Relaxed structures: LiTiNO

One point defect at a time was put into LiTiNO: Ti-on-Li antisite; N vacancy; Li-on-Ti antisite. The perfect cell has 32 atoms. Its lattice was held, and the atoms relaxed.

A neutral Ti-on-Li antisite in LiTiNO (Pmmn), 32-atom cell, relaxed in PBEsol:
{"group": "Fmm2", "cell": {"a": 8.093, "b": 11.788, "c": 12.02}, "sites": [["Li", "4a", 0, 0, 0.553], ["Li", "8c", 0, 0.2457, 0.5542], ["Li", "16e", 0.2468, 0.1283, 0.443], ["N", "8b", 0.25, 0.25, 0.3049], ["N", "8c", 0, 0.1209, 0.1886], ["N", "8c", 0, 0.1243, 0.6942], ["N", "8d", 0.249, 0, 0.8035], ["O", "8b", 0.25, 0.25, 0.0743], ["O", "8c", 0, 0.1204, 0.9358], ["O", "8c", 0, 0.1246, 0.4269], ["O", "8d", 0.2449, 0, 0.0673], ["Ti", "4a", 0, 0, 0.0676], ["Ti", "4a", 0, 0, 0.3169], ["Ti", "4a", 0, 0, 0.8158], ["Ti", "8c", 0, 0.2462, 0.312], ["Ti", "16e", 0.244, 0.1276, 0.6879]]}

A neutral N vacancy in LiTiNO (Pmmn), 32-atom cell, relaxed in PBEsol:
{"group": "Fmm2", "cell": {"a": 8.093, "b": 11.788, "c": 12.02}, "sites": [["Li", "8b", 0.25, 0.25, 0.3022], ["Li", "8c", 0, 0.128, 0.6929], ["Li", "8c", 0, 0.134, 0.1983], ["Li", "8d", 0.2498, 0, 0.3093], ["N", "4a", 0, 0, 0.5558], ["N", "8c", 0, 0.2489, 0.0526], ["N", "16e", 0.2474, 0.1238, 0.9491], ["O", "4a", 0, 0, 0.3225], ["O", "4a", 0, 0, 0.8254], ["O", "8c", 0, 0.2492, 0.8199], ["O", "16e", 0.2459, 0.1229, 0.1776], ["Ti", "8b", 0.25, 0.25, 0.0595], ["Ti", "8c", 0, 0.1227, 0.434], ["Ti", "8c", 0, 0.1304, 0.9276], ["Ti", "8d", 0.2375, 0, 0.5729]]}

A neutral Li-on-Ti antisite in LiTiNO (Pmmn), 32-atom cell, spin-polarized, relaxed in PBEsol:
{"group": "Fmm2", "cell": {"a": 8.093, "b": 11.788, "c": 12.02}, "sites": [["Li", "4a", 0, 0, 0.0535], ["Li", "4a", 0, 0, 0.3286], ["Li", "4a", 0, 0, 0.547], ["Li", "8c", 0, 0.2474, 0.556], ["Li", "16e", 0.247, 0.1229, 0.4417], ["N", "8b", 0.25, 0.25, 0.3028], ["N", "8c", 0, 0.1258, 0.6963], ["N", "8c", 0, 0.1328, 0.1952], ["N", "8d", 0.2432, 0, 0.7981], ["O", "8b", 0.25, 0.25, 0.0744], ["O", "8c", 0, 0.1228, 0.9262], ["O", "8c", 0, 0.1342, 0.4328], ["O", "8d", 0.2483, 0, 0.0721], ["Ti", "4a", 0, 0, 0.8156], ["Ti", "8c", 0, 0.2439, 0.3251], ["Ti", "16e", 0.247, 0.1241, 0.1827]]}
